Relaxed crystal structures

LiCu3Ru2O6 (C2/m), relaxed in r2SCAN:
{"group": "C2/m", "cell": {"a": 5.132, "b": 8.878, "c": 6.078, "beta": 106.64}, "sites": [["Li", "2a", 0, 0, 0], ["Cu", "2d", 0, 0.5, 0.5], ["Cu", "4h", 0, 0.1745, 0.5], ["Ru", "4g", 0, 0.3336, 0], ["O", "4i", 0.4084, 0, 0.1874], ["O", "8j", 0.1093, 0.1725, 0.813]]}

LiRuO3 (R-3), relaxed in r2SCAN:
{"group": "R-3", "cell": {"a": 5.117, "c": 13.97}, "sites": [["Li", "6c", 0, 0, 0.3658], ["Ru", "6c", 0, 0, 0.1601], ["O", "18f", 0.3231, 0.029, 0.2428]]}

LiRuO3 (R32), relaxed in r2SCAN:
{"group": "R32", "cell": {"a": 5.041, "c": 13.968}, "sites": [["Li", "6c", 0, 0, 0.3842], ["Ru", "6c", 0, 0, 0.0978], ["O", "9d", 0.284, 0, 0], ["O", "9e", 0.6508, 0, 0.5]]}

LiRuO3 (P6322), relaxed in r2SCAN:
{"group": "P6_322", "cell": {"a": 4.842, "c": 4.428}, "sites": [["Li", "2b", 0, 0, 0.25], ["Ru", "2c", "1/3", "2/3", 0.25], ["O", "6g", 0.3395, 0, 0]]}

CuRuO3 (C2), relaxed in r2SCAN:
{"group": "C2", "cell": {"a": 9.167, "b": 4.898, "c": 5.307, "beta": 119.08}, "sites": [["Cu", "4c", 0.1075, 0, 0.3064], ["Ru", "4c", 0.1004, 0.5008, 0.797], ["O", "2a", 0, 0.291, 0], ["O", "2b", 0, 0.195, 0.5], ["O", "4c", 0.1303, 0.6478, 0.4745], ["O", "4c", 0.1822, 0.8255, 0.0392]]}
